Relaxed point defects in Be3Si2Ir5 (I4/m)

Each is one defect in a periodic cell, named by the atoms that it adds and removes. Nearby atoms may have rearranged, and its site needn't be the most stable one. Unless it was free, the lattice is the bulk crystal's, which may come from another functional.

One interstitial H atom (Be6HIr10Si4), relaxed in r2SCAN with the lattice free:
21
Lattice="-0.0007 -0.0019 5.7455 4.5253 -4.5207 -8.6172 4.5214 4.5188 8.6161" pbc="T T T"
H 4.387 -4.111 -4.304
Ir 5.454 -2.713 -4.324
Be 3.608 -1.83 -2.855
Ir 5.43 -2.714 -1.452
Ir 1.826 -0.908 -1.449
Si 3.624 -1.81 -0.039
Be 6.373 -0.931 -0.011
Ir 1.839 -0.921 1.423
Ir 4.535 -0.016 1.415
Si 2.722 0.891 2.842
Si 6.345 -0.918 2.858
Ir 4.536 -0.002 4.288
Ir 7.221 0.888 4.298
Si 5.431 1.81 5.743
Be 2.693 0.901 5.751
Ir 7.234 0.888 7.169
Ir 3.622 2.692 7.172
Be 5.443 1.84 8.592
Be 4.546 4.448 8.797
Ir 3.62 2.681 10.044
Be 4.545 4.462 11.29
